Relaxed point defects in ScSbS3 (P21/m)

Each is one defect in a periodic cell, named by the atoms that it adds and removes. Nearby atoms may have rearranged, and its site needn't be the most stable one. Unless it was free, the lattice is the bulk crystal's, which may come from another functional.

One Sb vacancy (S30Sb9Sc10, charge -3), relaxed in HSE06:
49
Lattice="-6.814 7.4893 0.0096 6.8988 0 -9.1215 -6.7291 -3.7446 -9.1023" pbc="T T T"
Sc 0.611 -2.803 -16.58
Sb -2.713 -0.926 -16.475
S -0.552 -0.912 -15.241
S -3.904 0.932 -15.213
S -7.365 2.809 -15.236
S -2.677 -0.979 -12.118
S -6.022 0.942 -12.062
S 0.815 0.901 -12.075
S -2.504 2.648 -12.147
S -9.52 2.798 -12.095
S -6.295 4.657 -12.097
Sb -3.853 -2.788 -10.867
Sb 3.034 0.82 -10.928
Sb -3.76 1.04 -10.93
Sc -0.315 -1.045 -10.789
Sc -7.126 2.888 -10.757
Sc -7.16 -0.89 -10.694
Sc -0.426 2.751 -10.75
S -1.353 0.901 -9.189
S -8.156 0.953 -9.191
S 5.475 0.971 -9.199
S -8.182 4.679 -9.165
S -1.418 4.671 -9.195
S 1.536 -0.934 -8.973
S 1.483 2.815 -8.967
S -5.295 -0.95 -8.94
S -12.15 2.81 -8.935
S -5.27 2.804 -8.946
Sc 0.553 0.928 -7.515
Sc -6.266 0.962 -7.496
Sc -6.244 4.684 -7.531
Sc 0.483 4.673 -7.517
Sb -2.774 2.809 -7.418
Sb -2.788 6.538 -7.418
Sb -2.766 -0.943 -7.329
Sb -9.597 2.818 -7.325
S -0.595 -0.942 -6.124
S -3.971 0.932 -6.103
S 2.838 0.937 -6.121
S -7.424 2.825 -6.121
S -0.623 2.796 -6.136
S -10.787 4.67 -6.057
S -3.962 4.687 -6.131
S -2.603 -0.776 -3.031
S -2.721 2.883 -2.974
S 0.698 0.95 -2.944
S -6.136 4.675 -2.934
Sb -3.951 4.677 -1.738
Sc -7.352 6.561 -1.615

One Sb vacancy (S30Sb9Sc10, charge -2, atomic moments summing to 0.7 μB), loosely relaxed in HSE06:
49
Lattice="-6.814 7.4893 0.0096 6.8988 0 -9.1215 -6.7291 -3.7446 -9.1023" pbc="T T T"
Sc 0.619 -2.808 -16.56
Sb -2.714 -0.924 -16.486
S -0.554 -0.914 -15.256
S -7.378 2.803 -15.262
S -3.898 0.934 -15.224
S -2.689 -0.978 -12.097
S 0.823 0.909 -12.061
S -2.524 2.649 -12.123
S -9.537 2.791 -12.068
S -6.319 4.651 -12.105
S -6.021 0.935 -12.037
Sb 3.039 0.807 -10.928
Sb -3.756 1.035 -10.92
Sb -3.854 -2.79 -10.847
Sc -0.318 -1.045 -10.808
Sc -0.439 2.752 -10.755
Sc -7.138 2.888 -10.767
Sc -7.175 -0.898 -10.703
S -1.373 0.897 -9.185
S -8.18 0.951 -9.182
S 5.461 0.967 -9.182
S -8.18 4.683 -9.167
S -1.416 4.665 -9.176
S -5.292 -0.957 -8.955
S 1.541 -0.933 -8.989
S -5.266 2.792 -8.959
S 1.499 2.795 -8.981
S -12.136 2.812 -8.948
Sc 0.553 0.914 -7.506
Sc -6.27 0.961 -7.492
Sc -6.241 4.68 -7.529
Sc 0.49 4.669 -7.516
Sb -2.774 2.799 -7.441
Sb -2.798 6.542 -7.43
Sb -2.78 -0.947 -7.341
Sb -9.604 2.821 -7.329
S -0.628 2.797 -6.16
S -3.957 4.676 -6.158
S -0.608 -0.948 -6.147
S -3.972 0.926 -6.125
S 2.835 0.936 -6.136
S -7.427 2.828 -6.141
S -10.787 4.673 -6.057
S -2.606 -0.781 -3.018
S -2.736 2.879 -2.958
S 0.697 0.937 -2.921
S -6.136 4.665 -2.915
Sb -3.96 4.672 -1.718
Sc -7.36 6.549 -1.617

One Sb vacancy (S30Sb9Sc10, atomic moments summing to 0.5 μB), relaxed in HSE06:
49
Lattice="-6.814 7.4893 0.0096 6.8988 0 -9.1215 -6.7291 -3.7446 -9.1023" pbc="T T T"
Sc 0.68 -2.845 -16.623
Sb -2.603 -0.979 -16.402
S -0.434 -0.961 -15.235
S -3.83 0.902 -15.191
S -7.298 2.785 -15.246
S 3.98 -1.103 -12.194
S -2.594 -1.02 -12.123
S -6 0.874 -12.125
S -9.366 2.769 -12.102
S -5.779 4.757 -12.061
S 0.804 0.935 -12.05
S -3.842 4.796 -11.321
Sb -3.72 1.022 -11.21
Sb -3.797 -2.857 -10.859
Sb 2.98 0.852 -10.842
Sc -7.098 -1.007 -10.72
Sc -0.311 -0.922 -10.664
Sc -7.04 2.755 -10.698
Sc -0.16 2.784 -10.565
S 5.518 0.875 -9.257
S -8.082 4.631 -9.255
S -8.078 0.901 -9.249
S -1.341 0.948 -9.22
S -1.338 4.606 -9.238
S -5.214 -1 -8.986
S -12.061 2.739 -8.982
S -5.182 2.764 -8.983
S 1.538 -0.919 -8.92
S 1.631 2.772 -8.935
Sc -6.183 0.915 -7.528
Sc -6.203 4.641 -7.512
Sc 0.554 4.657 -7.473
Sc 0.567 0.885 -7.429
Sb -2.745 2.779 -7.355
Sb -2.758 6.509 -7.353
Sb -2.735 -0.98 -7.33
Sb -9.521 2.765 -7.324
S -0.574 -0.995 -6.1
S -3.93 0.88 -6.089
S 2.899 0.903 -6.082
S -7.366 2.766 -6.12
S -0.568 2.793 -6.115
S -10.739 4.614 -6.081
S -3.938 4.651 -6.084
S 0.748 0.847 -2.969
S -2.697 2.715 -2.997
S -6.056 4.604 -2.936
Sb -3.829 4.635 -1.77
Sc -7.199 6.463 -1.574

One interstitial Sb atom (S30Sb11Sc10, charge +3), relaxed in r2SCAN+rVV10:
51
Lattice="-6.814 7.4893 0.0096 6.8988 0 -9.1215 -6.7291 -3.7446 -9.1023" pbc="T T T"
Sc 0.693 -2.851 -16.739
Sb -2.925 -0.98 -16.425
S -0.362 -0.954 -15.287
S -7.252 2.877 -15.221
S -3.877 0.927 -15.139
Sb 1.65 -0.971 -13.747
S -2.563 -0.926 -12.18
S 4.191 -0.942 -12.16
S -6.042 0.951 -12.151
S -9.399 2.794 -12.226
S -2.592 2.864 -12.158
S 0.785 0.912 -12.064
S -6.034 4.7 -12.067
Sb -3.81 -2.815 -10.972
Sb -3.837 0.923 -10.944
Sc -7.136 -0.966 -10.828
Sb 3.118 0.967 -10.822
Sc -0.386 2.855 -10.758
Sb -3.743 4.644 -10.765
Sc -7.207 2.734 -10.741
Sc -0.392 -0.927 -10.629
S 5.481 0.934 -9.312
S -8.218 0.94 -9.196
S -1.334 0.983 -9.202
S -8.16 4.654 -9.191
S -1.331 4.679 -9.227
S -5.234 -0.934 -9.096
S -5.255 2.827 -9.067
S 1.567 -0.929 -8.965
S -12.016 2.763 -9.039
S 1.634 2.808 -8.912
Sc -6.185 0.963 -7.587
Sc -6.215 4.69 -7.452
Sb -2.703 -0.94 -7.419
Sc 0.548 0.914 -7.423
Sb -9.434 2.69 -7.37
Sc 0.599 4.73 -7.423
Sb -2.661 2.912 -7.301
Sb -2.755 6.585 -7.255
S -0.594 -0.961 -6.096
S -3.956 0.956 -6.122
S -7.303 2.749 -6.11
S -0.531 2.853 -6.064
S -10.812 4.67 -6.137
S 2.779 0.922 -5.98
S -3.937 4.706 -6.019
S 0.711 0.92 -3.076
S -2.688 2.765 -3.112
S -6.141 4.637 -3.046
Sb -3.906 4.683 -1.899
Sc -7.165 6.558 -1.672

One interstitial Sb atom (S30Sb11Sc10, charge +1), relaxed in r2SCAN+rVV10:
51
Lattice="-6.814 7.4893 0.0096 6.8988 0 -9.1215 -6.7291 -3.7446 -9.1023" pbc="T T T"
Sc 0.448 -2.804 -16.635
Sb -2.712 -0.909 -16.445
S -0.527 -0.869 -15.228
S -3.948 0.97 -15.178
S -7.355 2.801 -15.187
S -4.243 4.537 -15.211
S -2.671 -0.945 -12.21
S 0.666 0.991 -12.166
S -2.67 2.792 -12.161
S -9.483 2.868 -12.195
S -6.068 4.705 -12.165
S 4.199 -0.814 -12.129
S -6.071 0.948 -12.13
Sb -3.857 -2.771 -10.905
Sb -3.884 0.897 -10.902
Sb 2.822 1.095 -10.938
Sb -3.92 4.656 -10.908
Sc -7.234 -0.902 -10.775
Sc -0.403 -0.93 -10.767
Sc -7.196 2.852 -10.784
Sc -0.434 2.79 -10.705
S -8.197 1.007 -9.259
S 5.321 0.967 -9.256
S -1.345 0.89 -9.208
S -8.141 4.713 -9.225
S -1.431 4.666 -9.173
S 1.577 -0.912 -9.088
S -5.226 2.812 -9.08
S -5.389 -0.909 -9.009
S -12.165 2.809 -8.957
S 1.538 2.826 -9.043
Sc -6.15 4.687 -7.588
Sc -6.308 0.942 -7.523
Sc 0.602 0.954 -7.53
Sb -9.76 2.793 -7.42
Sc 0.487 4.68 -7.443
Sb -2.753 2.721 -7.312
Sb -2.8 6.526 -7.305
Sb -2.994 -1.042 -7.15
S -7.473 2.921 -6.19
S 2.859 1.012 -6.081
S -0.558 2.744 -6.097
S -3.936 4.561 -6.087
S -4.13 0.905 -6.011
S 0.397 -0.939 -5.843
Sb -8.324 5.319 -4.939
S -2.788 2.908 -3.07
S 0.644 0.943 -2.952
S -6.175 4.693 -2.912
Sb -3.924 4.772 -1.778
Sc -7.299 6.587 -1.546

One interstitial Sb atom (S30Sb11Sc10, charge -1), loosely relaxed in r2SCAN+rVV10:
51
Lattice="-6.814 7.4893 0.0096 6.8988 0 -9.1215 -6.7291 -3.7446 -9.1023" pbc="T T T"
Sc 0.415 -2.793 -16.7
Sb -2.746 -0.848 -16.461
S -7.391 2.807 -15.263
S -0.573 -0.848 -15.246
S -4.148 0.824 -15.094
S -4.55 4.537 -15.101
S 4.121 -0.925 -12.262
S -2.689 -0.967 -12.162
S 0.673 0.962 -12.205
S -9.43 2.864 -12.195
S -6.059 0.955 -12.097
S -2.76 2.679 -12.075
S -6.131 4.684 -12.139
Sb 2.911 0.992 -11.056
Sb -3.857 -2.826 -10.872
Sb -3.948 4.689 -10.919
Sc -7.21 -0.892 -10.759
Sc -0.402 -0.917 -10.799
Sb -3.921 0.835 -10.791
Sc -0.402 2.822 -10.783
Sc -7.198 2.819 -10.721
S 5.313 0.997 -9.375
S -1.327 0.965 -9.269
S -1.442 4.697 -9.311
S 1.6 -0.874 -9.187
S -8.143 0.99 -9.212
S -8.11 4.719 -9.211
S -12.242 2.827 -9.085
S -5.205 2.806 -9.085
S 1.553 2.903 -9.135
S -5.309 -0.993 -8.997
Sc 0.645 1.055 -7.63
Sc -6.091 4.734 -7.569
Sc 0.446 4.718 -7.574
Sc -6.187 0.894 -7.512
Sb -2.785 6.556 -7.407
Sb -2.747 2.699 -7.322
Sb -2.486 -1.245 -7.064
Sb -9.993 2.843 -7.039
S -0.123 -0.749 -6.171
S -0.537 2.816 -6.168
S -3.891 0.828 -6.08
S 2.845 0.993 -6.144
S -3.885 4.734 -6.126
S -6.506 2.88 -5.983
Sb -8.481 4.125 -5.125
S -2.718 2.925 -3.125
S 0.69 0.976 -3.02
S -6.121 4.71 -3.007
Sb -3.896 4.755 -1.801
Sc -7.33 6.585 -1.724

One interstitial Sb atom (S30Sb11Sc10, charge -3), loosely relaxed in r2SCAN+rVV10:
51
Lattice="-6.814 7.4893 0.0096 6.8988 0 -9.1215 -6.7291 -3.7446 -9.1023" pbc="T T T"
Sc 0.583 -2.851 -16.48
Sb -2.81 -0.89 -16.467
S -7.506 2.745 -15.263
S -0.615 -0.885 -15.241
S -4.093 0.679 -15.19
S -4.58 3.605 -14.795
Sb 2.488 -1.514 -14.081
S -2.546 2.682 -12.255
S -2.633 -0.942 -12.157
S -6.379 4.599 -12.196
S -5.984 0.903 -12.1
S 0.91 0.949 -12.121
S -9.467 2.835 -12.126
Sb -3.836 4.801 -11.546
Sb 3.115 1.055 -10.868
Sb -3.782 -2.762 -10.799
Sc -0.331 -0.911 -10.808
Sb -3.789 0.944 -10.848
Sc -0.341 2.843 -10.793
Sc -7.157 2.746 -10.748
Sc -7.071 -0.903 -10.627
S -1.316 0.959 -9.354
S -8.03 4.675 -9.372
S -1.362 4.706 -9.343
S -8.127 0.946 -9.201
S 5.555 0.973 -9.207
S 1.549 -0.914 -9.113
S -5.235 2.798 -9.064
S 1.487 2.82 -9.035
S -12.048 2.82 -8.923
S -5.188 -0.947 -8.843
Sc 0.527 0.913 -7.561
Sc -6.18 4.685 -7.585
Sc 0.517 4.647 -7.476
Sb -2.836 6.54 -7.499
Sc -6.264 1.002 -7.425
Sb -2.853 2.763 -7.352
Sb -9.487 3.37 -7.217
Sb -2.485 -1.244 -6.971
S 2.788 0.862 -6.179
S -0.633 2.735 -6.15
S -3.961 4.741 -6.172
S -7.315 2.936 -6.073
S -0.219 -0.998 -6.014
S -4.25 1.395 -5.929
S -2.281 -0.424 -3.06
S -2.627 2.956 -2.976
S -6.036 4.716 -2.986
S 0.812 1.008 -2.946
Sb -3.886 4.762 -1.692
Sc -7.124 6.614 -1.561

One interstitial Sb atom (S30Sb11Sc10, charge -2, atomic moments summing to 0.6 μB), relaxed in r2SCAN+rVV10:
51
Lattice="-6.814 7.4893 0.0096 6.8988 0 -9.1215 -6.7291 -3.7446 -9.1023" pbc="T T T"
Sc 0.582 -2.864 -16.511
Sb -2.739 -0.937 -16.514
S -3.947 0.767 -15.262
S -7.513 2.755 -15.271
S -0.581 -0.912 -15.248
S -4.641 3.57 -14.755
Sb 2.466 -1.596 -14.022
S -2.632 -0.907 -12.157
S -2.552 2.698 -12.229
S -6.009 0.943 -12.086
S 0.9 0.941 -12.122
S -9.446 2.849 -12.135
S -6.38 4.616 -12.124
Sb -3.821 4.79 -11.467
Sb 3.104 1.044 -10.877
Sb -3.784 -2.749 -10.826
Sc -0.358 -0.906 -10.757
Sb -3.813 0.948 -10.847
Sc -0.326 2.843 -10.791
Sc -7.089 -0.899 -10.661
Sc -7.185 2.777 -10.689
S -1.339 0.988 -9.305
S -8.102 4.704 -9.279
S -1.32 4.736 -9.345
S -8.146 0.941 -9.171
S 5.556 0.957 -9.222
S 1.527 -0.914 -9.078
S -5.249 2.812 -9.018
S 1.513 2.841 -9.037
S -5.209 -0.952 -8.882
S -12.007 2.842 -8.941
Sc 0.543 0.945 -7.553
Sc -6.218 4.691 -7.546
Sc 0.539 4.691 -7.506
Sb -2.859 6.539 -7.473
Sc -6.242 0.978 -7.441
Sb -2.776 2.855 -7.426
Sb -9.571 3.09 -7.145
Sb -2.597 -1.136 -7.014
S 2.798 0.894 -6.158
S -0.591 2.804 -6.169
S -3.992 1.189 -6.101
S -7.316 2.877 -6.05
S -3.989 4.72 -6.138
S -0.339 -0.933 -6.039
S -2.295 -0.45 -3.059
S 0.801 1.025 -2.977
S -2.641 2.935 -3.01
S -6.047 4.715 -3.012
Sb -3.888 4.757 -1.749
Sc -7.109 6.631 -1.596

One interstitial Sb atom (S30Sb11Sc10, atomic moments summing to 0.6 μB), relaxed in r2SCAN+rVV10:
51
Lattice="-6.814 7.4893 0.0096 6.8988 0 -9.1215 -6.7291 -3.7446 -9.1023" pbc="T T T"
Sc 0.494 -2.761 -16.68
Sb -2.762 -0.855 -16.437
S -0.555 -0.854 -15.254
S -7.335 2.861 -15.245
S -4.08 0.921 -15.135
S -2.679 -0.972 -12.186
S 4.126 -0.925 -12.221
S -6.098 0.932 -12.162
S -9.456 2.804 -12.205
S -6.105 4.683 -12.169
S 0.687 0.93 -12.117
S -2.718 2.71 -12.113
Sb 2.914 0.959 -10.97
Sb -3.864 -2.853 -10.924
Sb -3.958 0.847 -10.897
Sb -3.946 4.701 -10.919
Sc -0.413 -0.969 -10.77
Sc -7.236 -0.918 -10.802
Sc -7.2 2.812 -10.758
Sc -0.401 2.807 -10.73
S 5.373 1.002 -9.327
S -1.433 4.704 -9.27
S -1.396 0.931 -9.229
S -8.169 0.971 -9.228
S -8.14 4.646 -9.231
S -5.302 -0.966 -9.054
S 1.542 -0.933 -9.091
S -12.194 2.836 -9.052
S -5.249 2.805 -9.075
S 1.52 2.849 -9.061
Sc -6.226 0.904 -7.558
Sc 0.562 0.982 -7.561
Sc -6.185 4.674 -7.499
Sc 0.48 4.727 -7.538
Sb -2.764 -0.924 -7.418
Sb -2.751 2.845 -7.352
Sb -2.787 6.62 -7.361
Sb -9.798 2.877 -7.167
S -0.536 -0.813 -6.185
S -3.905 0.869 -6.144
S 2.788 0.989 -6.095
S -0.57 2.84 -6.15
S -11.08 4.796 -6.116
S -3.904 4.789 -6.092
S -6.262 2.716 -5.839
Sb -8.218 3.907 -5.091
S -2.768 2.865 -3.11
S 0.664 0.951 -3.043
S -6.136 4.696 -2.961
Sb -3.907 4.717 -1.774
Sc -7.319 6.589 -1.678

One interstitial Sb atom (S30Sb11Sc10, charge +2, atomic moments summing to 0.6 μB), loosely relaxed in r2SCAN+rVV10:
51
Lattice="-6.814 7.4893 0.0096 6.8988 0 -9.1215 -6.7291 -3.7446 -9.1023" pbc="T T T"
Sc 0.489 -2.806 -16.609
Sb -2.712 -0.917 -16.398
S -0.506 -0.874 -15.219
S -3.949 0.969 -15.161
S -7.353 2.819 -15.186
S -4.184 4.539 -15.179
S -2.67 -0.939 -12.23
S 0.673 1.003 -12.154
S -2.653 2.819 -12.165
S -9.427 2.863 -12.247
S 4.193 -0.859 -12.118
S -6.078 0.938 -12.146
S -6.059 4.719 -12.148
Sb -3.844 -2.784 -10.949
Sb -3.901 0.893 -10.934
Sb 2.815 1.097 -10.909
Sb -3.919 4.684 -10.876
Sc -7.206 -0.921 -10.782
Sc -0.416 -0.921 -10.769
Sc -7.183 2.852 -10.789
Sc -0.446 2.786 -10.688
S -8.218 0.974 -9.283
S -1.383 0.911 -9.192
S 5.365 0.999 -9.243
S -8.175 4.711 -9.242
S -1.415 4.68 -9.166
S 1.565 -0.894 -9.091
S -5.247 2.788 -9.064
S 1.567 2.836 -9.075
S -5.261 -0.916 -8.971
S -12.135 2.813 -8.962
Sc -6.182 4.693 -7.614
Sc -6.27 0.922 -7.512
Sc 0.599 1.003 -7.54
Sb -9.78 2.786 -7.423
Sc 0.493 4.71 -7.443
Sb -2.758 2.778 -7.306
Sb -2.817 6.554 -7.287
Sb -2.952 -1.007 -7.152
S -7.447 2.89 -6.19
S 2.812 0.995 -6.055
S -0.558 2.788 -6.104
S -3.997 4.63 -6.078
S -0.018 -0.912 -6.024
S -4.094 0.918 -6.013
Sb -8.271 4.998 -4.709
S -2.742 2.881 -3.088
S 0.646 0.93 -2.98
S -6.24 4.713 -2.958
Sb -3.821 4.774 -1.847
Sc -7.311 6.613 -1.53

One interstitial Sb atom (S30Sb11Sc10, charge +3), loosely relaxed in HSE06:
51
Lattice="-6.814 7.4893 0.0096 6.8988 0 -9.1215 -6.7291 -3.7446 -9.1023" pbc="T T T"
Sc 0.694 -2.851 -16.749
Sb -2.954 -0.99 -16.457
S -0.336 -0.953 -15.291
S -7.28 2.871 -15.254
S -3.859 0.923 -15.19
Sb 1.639 -0.985 -13.753
S -9.43 2.786 -12.172
S -2.595 -0.915 -12.132
S 4.186 -0.942 -12.12
S -6.021 0.955 -12.114
S -2.61 2.854 -12.109
S -6.005 4.721 -12.051
S 0.811 0.895 -12.045
Sb -3.812 -2.805 -10.944
Sb -3.85 0.919 -10.901
Sc -7.133 -0.972 -10.818
Sb 3.126 0.958 -10.816
Sc -0.383 2.855 -10.751
Sb -3.732 4.648 -10.752
Sc -7.21 2.735 -10.72
Sc -0.389 -0.923 -10.613
S 5.493 0.939 -9.323
S -8.209 0.941 -9.188
S -1.316 0.997 -9.213
S -8.151 4.649 -9.198
S -1.317 4.675 -9.237
S -5.251 -0.933 -9.092
S -5.267 2.836 -9.069
S 1.549 -0.927 -8.96
S -12.021 2.76 -9.035
S 1.639 2.804 -8.892
Sc -6.182 0.97 -7.596
Sc -6.23 4.694 -7.474
Sb -2.708 -0.928 -7.431
Sc 0.535 0.911 -7.433
Sb -9.424 2.685 -7.403
Sc 0.591 4.729 -7.442
Sb -2.665 2.907 -7.326
Sb -2.752 6.591 -7.293
S -3.934 0.956 -6.155
S -10.8 4.693 -6.177
S -0.623 -0.963 -6.117
S -7.325 2.748 -6.137
S -0.558 2.857 -6.093
S -3.911 4.715 -6.074
S 2.788 0.913 -6.024
S -2.701 2.763 -3.077
S 0.74 0.916 -3.047
S -6.111 4.638 -3.015
Sb -3.908 4.669 -1.867
Sc -7.16 6.555 -1.652

One interstitial Sb atom (S30Sb11Sc10, charge +2, atomic moments summing to 0.6 μB), relaxed in HSE06:
51
Lattice="-6.814 7.4893 0.0096 6.8988 0 -9.1215 -6.7291 -3.7446 -9.1023" pbc="T T T"
Sc 0.477 -2.804 -16.621
Sb -2.71 -0.912 -16.434
S -0.539 -0.865 -15.251
S -3.933 0.976 -15.204
S -7.379 2.813 -15.215
S -4.176 4.551 -15.194
S -2.696 -0.947 -12.186
S -9.459 2.871 -12.204
S 4.199 -0.874 -12.096
S -6.059 0.933 -12.113
S 0.686 1.002 -12.13
S -2.682 2.809 -12.137
S -6.033 4.712 -12.133
Sb -3.85 -2.779 -10.912
Sb -3.9 0.895 -10.91
Sb 2.798 1.102 -10.886
Sb -3.908 4.675 -10.886
Sc -7.212 -0.918 -10.766
Sc -0.408 -0.936 -10.752
Sc -7.176 2.854 -10.775
Sc -0.46 2.773 -10.681
S -8.226 0.981 -9.296
S -1.376 0.89 -9.194
S 5.364 1.006 -9.245
S -8.153 4.709 -9.246
S -1.41 4.665 -9.161
S 1.555 -0.892 -9.088
S -5.257 2.783 -9.065
S 1.553 2.816 -9.092
S -5.278 -0.915 -8.956
S -12.153 2.811 -8.946
Sc 0.6 0.986 -7.56
Sc -6.171 4.687 -7.627
Sc -6.291 0.933 -7.532
Sc 0.489 4.707 -7.456
Sb -9.775 2.804 -7.422
Sb -2.741 2.778 -7.345
Sb -2.809 6.547 -7.327
Sb -3.005 -1.008 -7.141
S -7.475 2.913 -6.212
S -4.107 0.924 -6.052
S 2.841 0.999 -6.112
S -0.572 2.771 -6.138
S -3.946 4.619 -6.13
S 0.134 -0.944 -5.965
Sb -8.217 5.089 -4.745
S -2.782 2.891 -3.046
S 0.664 0.93 -2.939
S -6.263 4.714 -2.936
Sb -3.834 4.783 -1.827
Sc -7.317 6.61 -1.51

One interstitial Sb atom (S30Sb11Sc10, charge +1), loosely relaxed in HSE06:
51
Lattice="-6.814 7.4893 0.0096 6.8988 0 -9.1215 -6.7291 -3.7446 -9.1023" pbc="T T T"
Sc 0.443 -2.804 -16.654
Sb -2.708 -0.91 -16.474
S -0.551 -0.869 -15.258
S -3.921 0.976 -15.233
S -7.379 2.799 -15.217
S -4.225 4.533 -15.247
S -2.695 -0.951 -12.158
S 4.196 -0.821 -12.108
S -6.051 0.946 -12.097
S 0.687 0.991 -12.145
S -2.695 2.784 -12.12
S -9.509 2.867 -12.139
S -6.048 4.699 -12.144
Sb -3.861 -2.773 -10.87
Sb -3.891 0.892 -10.873
Sb 2.816 1.094 -10.923
Sb -3.926 4.645 -10.896
Sc -7.193 2.852 -10.763
Sc -7.226 -0.902 -10.75
Sc -0.396 -0.933 -10.749
Sc -0.431 2.786 -10.696
S -8.183 1.007 -9.257
S 5.329 0.967 -9.264
S -1.335 0.887 -9.213
S -8.126 4.715 -9.234
S -1.423 4.662 -9.178
S 1.57 -0.911 -9.087
S -5.233 2.818 -9.077
S -5.386 -0.911 -8.996
S 1.526 2.819 -9.046
S -12.18 2.808 -8.949
Sc -6.156 4.694 -7.602
Sc -6.314 0.943 -7.538
Sc 0.601 0.951 -7.548
Sc 0.484 4.681 -7.466
Sb -9.744 2.803 -7.444
Sb -2.746 2.725 -7.341
Sb -2.793 6.529 -7.334
Sb -2.994 -1.042 -7.138
S -7.498 2.934 -6.224
S 2.878 1.01 -6.13
S -0.579 2.744 -6.132
S -3.914 4.568 -6.138
S -4.115 0.908 -6.048
S 0.391 -0.944 -5.849
Sb -8.334 5.344 -4.942
S -2.812 2.912 -3.018
S 0.667 0.945 -2.918
S -6.16 4.696 -2.891
Sb -3.941 4.771 -1.75
Sc -7.293 6.583 -1.534

One interstitial Sb atom (S30Sb11Sc10, atomic moments summing to 0.6 μB), loosely relaxed in HSE06:
51
Lattice="-6.814 7.4893 0.0096 6.8988 0 -9.1215 -6.7291 -3.7446 -9.1023" pbc="T T T"
Sc 0.503 -2.766 -16.693
Sb -2.759 -0.855 -16.477
S -0.579 -0.855 -15.298
S -7.356 2.861 -15.27
S -4.061 0.914 -15.173
S 4.093 -0.917 -12.183
S -9.492 2.808 -12.161
S -2.693 -0.973 -12.143
S -6.069 0.93 -12.14
S 0.709 0.935 -12.103
S -2.741 2.728 -12.078
S -6.08 4.684 -12.141
Sb -3.868 -2.842 -10.891
Sb -3.953 0.859 -10.877
Sb 2.907 0.959 -10.94
Sb -3.95 4.705 -10.894
Sc -0.405 -0.967 -10.758
Sc -7.225 -0.916 -10.782
Sc -7.201 2.808 -10.749
Sc -0.395 2.812 -10.731
S 5.389 1.004 -9.328
S -1.419 4.698 -9.274
S -1.382 0.933 -9.233
S -8.158 0.972 -9.235
S -8.123 4.647 -9.229
S -5.311 -0.964 -9.05
S 1.526 -0.931 -9.08
S -5.257 2.812 -9.081
S 1.498 2.843 -9.054
S -12.203 2.831 -9.047
Sc -6.229 0.908 -7.582
Sc 0.552 0.981 -7.564
Sc 0.475 4.726 -7.552
Sc -6.19 4.673 -7.51
Sb -2.761 -0.912 -7.435
Sb -2.742 2.846 -7.379
Sb -2.777 6.617 -7.387
Sb -9.813 2.882 -7.179
S -0.569 -0.84 -6.208
S -3.896 0.886 -6.186
S -0.593 2.841 -6.168
S 2.817 0.993 -6.143
S -11.044 4.8 -6.137
S -3.888 4.782 -6.14
S -6.251 2.73 -5.854
Sb -8.218 3.847 -5.094
S -2.79 2.864 -3.056
S 0.69 0.943 -3.006
S -6.126 4.699 -2.949
Sb -3.927 4.714 -1.754
Sc -7.324 6.586 -1.664

One interstitial Sb atom (S30Sb11Sc10, charge -1), loosely relaxed in HSE06:
51
Lattice="-6.814 7.4893 0.0096 6.8988 0 -9.1215 -6.7291 -3.7446 -9.1023" pbc="T T T"
Sc 0.412 -2.79 -16.713
Sb -2.74 -0.852 -16.493
S -0.594 -0.843 -15.28
S -7.413 2.808 -15.295
S -4.123 0.822 -15.149
S -4.546 4.514 -15.112
S 4.097 -0.923 -12.226
S 0.692 0.96 -12.178
S -2.711 -0.972 -12.115
S -6.043 0.956 -12.069
S -9.456 2.862 -12.139
S -6.115 4.682 -12.114
S -2.779 2.679 -12.043
Sb 2.907 0.988 -11.034
Sb -3.953 4.686 -10.907
Sb -3.865 -2.821 -10.841
Sc -0.403 -0.918 -10.783
Sb -3.928 0.839 -10.77
Sc -0.401 2.821 -10.774
Sc -7.202 -0.887 -10.731
Sc -7.195 2.818 -10.7
S 5.324 0.999 -9.38
S -1.323 0.962 -9.271
S -1.434 4.697 -9.322
S 1.59 -0.873 -9.191
S -8.129 0.995 -9.208
S -8.097 4.725 -9.198
S -12.255 2.825 -9.078
S -5.211 2.809 -9.087
S 1.538 2.902 -9.136
S -5.314 -0.99 -8.991
Sc 0.644 1.057 -7.654
Sc -6.079 4.736 -7.583
Sc 0.439 4.713 -7.594
Sc -6.185 0.902 -7.526
Sb -2.778 6.558 -7.435
Sb -2.744 2.694 -7.347
Sb -2.449 -1.259 -7.075
Sb -10.003 2.853 -7.059
S -0.135 -0.755 -6.194
S 2.865 0.995 -6.195
S -0.559 2.811 -6.201
S -3.857 4.738 -6.173
S -3.868 0.845 -6.124
S -6.501 2.9 -5.984
Sb -8.492 4.103 -5.153
S -2.74 2.927 -3.077
S 0.713 0.979 -2.983
S -6.112 4.71 -2.985
Sb -3.912 4.749 -1.782
Sc -7.332 6.586 -1.709

One interstitial Sb atom (S30Sb11Sc10, charge -2, atomic moments summing to 0.6 μB), loosely relaxed in HSE06:
51
Lattice="-6.814 7.4893 0.0096 6.8988 0 -9.1215 -6.7291 -3.7446 -9.1023" pbc="T T T"
Sc 0.569 -2.858 -16.533
Sb -2.737 -0.93 -16.538
S -0.596 -0.911 -15.275
S -3.919 0.801 -15.32
S -7.51 2.752 -15.306
S -4.632 3.596 -14.78
Sb 2.502 -1.607 -14.012
S -2.59 2.678 -12.205
S -2.648 -0.911 -12.105
S 0.924 0.942 -12.083
S -9.467 2.845 -12.084
S -6.346 4.604 -12.12
S -5.987 0.934 -12.05
Sb -3.837 4.772 -11.475
Sb 3.103 1.049 -10.852
Sb -3.791 -2.754 -10.801
Sb -3.819 0.942 -10.818
Sc -0.329 2.843 -10.772
Sc -0.342 -0.915 -10.741
Sc -7.18 2.773 -10.672
Sc -7.086 -0.9 -10.634
S -1.32 4.739 -9.352
S -1.331 0.975 -9.306
S -8.087 4.699 -9.283
S -8.133 0.945 -9.167
S 5.564 0.957 -9.232
S 1.525 -0.913 -9.071
S -5.26 2.813 -9.012
S 1.496 2.84 -9.037
S -5.215 -0.954 -8.873
S -12.035 2.846 -8.944
Sc 0.542 0.949 -7.575
Sc -6.216 4.697 -7.564
Sc -6.242 0.976 -7.452
Sc 0.535 4.686 -7.536
Sb -2.85 6.543 -7.49
Sb -2.775 2.851 -7.445
Sb -9.571 3.112 -7.18
Sb -2.579 -1.163 -6.994
S 2.815 0.901 -6.202
S -0.61 2.807 -6.201
S -3.97 4.724 -6.182
S -3.971 1.171 -6.146
S -7.351 2.885 -6.081
S -0.342 -0.929 -6.049
S -2.336 -0.421 -3.053
S -2.668 2.944 -2.953
S -6.021 4.714 -2.982
S 0.817 1.023 -2.946
Sb -3.897 4.758 -1.711
Sc -7.13 6.627 -1.597
